Relaxed surfaces of MnGa (Pmma)

Miller indices refer to the conventional cell with roughly a = 4.4 Å, b = 2.8 Å, c = 4.7 Å. A slab's termination, or an adsorbate's site, needn't be the most stable one. Unless it was free, the lattice is the bulk crystal's, which may come from another functional.

A (001) slab (8 Ga and 8 Mn atoms), relaxed in r2SCAN:
16
Lattice="2.8054 0 0 0 4.4537 0 0 0 30.8011" pbc="T T F"
Ga 1.403 1.113 7.063
Mn 0 3.34 7.51
Mn 0 1.113 9.513
Ga 1.403 3.34 9.879
Ga 1.403 1.113 11.734
Mn 0 3.34 12.227
Mn 0 1.113 13.992
Ga 1.403 3.34 14.523
Ga 1.403 1.113 16.278
Mn 0 3.34 16.809
Mn 0 1.113 18.574
Ga 1.403 3.34 19.067
Ga 1.403 1.113 20.923
Mn 0 3.34 21.288
Mn 0 1.113 23.291
Ga 1.403 3.34 23.738

A (111) slab (20 Ga and 20 Mn atoms), relaxed in r2SCAN:
40
Lattice="5.2636 0 0 -2.2732 10.2933 0 0 0 22.9581" pbc="T T F"
Ga -0.093 1.567 6.996
Mn 0.402 4.167 6.963
Ga 1.402 6.714 6.996
Mn 1.897 9.313 6.963
Mn 2.537 2.065 7.237
Ga 3.081 4.654 7.215
Mn -1.232 7.212 7.237
Ga -0.688 9.801 7.215
Ga 3.645 0.533 9.169
Mn 4.302 3.121 9.246
Ga -0.124 5.68 9.169
Mn 0.534 8.267 9.246
Ga 1.685 3.565 9.378
Ga 3.18 8.711 9.378
Mn 1.037 0.97 9.502
Mn 2.532 6.116 9.502
Mn 2.822 2.019 11.386
Ga 3.577 4.57 11.389
Mn -0.946 7.166 11.386
Ga -0.192 9.717 11.389
Ga 0.192 2.439 11.569
Mn 0.946 4.99 11.572
Ga 1.687 7.586 11.569
Mn 2.441 10.137 11.572
Mn 1.237 0.893 13.456
Mn 2.732 6.039 13.456
Ga 2.083 3.444 13.58
Ga -1.685 8.591 13.58
Mn -0.534 3.888 13.712
Mn 0.961 9.035 13.712
Ga 3.892 1.329 13.789
Ga 0.124 6.476 13.789
Ga 0.688 2.355 15.743
Mn 1.232 4.944 15.721
Ga 2.183 7.501 15.743
Mn 2.727 10.091 15.721
Ga 2.367 0.295 15.962
Mn 3.367 2.842 15.995
Ga 3.862 5.442 15.962
Mn -0.402 7.989 15.995

A (011) slab (20 Ga and 20 Mn atoms), relaxed in r2SCAN:
40
Lattice="4.4537 0 0 0 10.7189 0 0 0 24.7549" pbc="T T F"
Ga 1.113 0.044 6.944
Ga 1.113 5.404 6.944
Mn 1.113 2.739 7.105
Mn 1.113 8.098 7.105
Ga 3.34 1.519 7.744
Ga 3.34 6.878 7.744
Mn 3.34 4.206 8.01
Mn 3.34 9.565 8.01
Mn 1.113 1.208 9.47
Ga 1.113 3.917 9.497
Mn 1.113 6.567 9.47
Ga 1.113 9.276 9.497
Ga 3.34 0.063 10.418
Mn 3.34 2.725 10.443
Ga 3.34 5.422 10.418
Mn 3.34 8.085 10.443
Ga 1.113 2.397 11.902
Mn 1.113 5.093 11.9
Ga 1.113 7.757 11.902
Mn 1.113 10.453 11.9
Mn 3.34 1.22 12.855
Ga 3.34 3.917 12.853
Mn 3.34 6.58 12.855
Ga 3.34 9.276 12.853
Ga 1.113 0.891 14.337
Mn 1.113 3.588 14.312
Ga 1.113 6.251 14.337
Mn 1.113 8.948 14.312
Ga 3.34 2.397 15.258
Mn 3.34 5.106 15.285
Ga 3.34 7.756 15.258
Mn 3.34 10.465 15.285
Mn 1.113 2.108 16.745
Mn 1.113 7.467 16.745
Ga 1.113 4.795 17.011
Ga 1.113 10.154 17.011
Mn 3.34 3.575 17.65
Mn 3.34 8.934 17.65
Ga 3.34 0.91 17.81
Ga 3.34 6.269 17.81
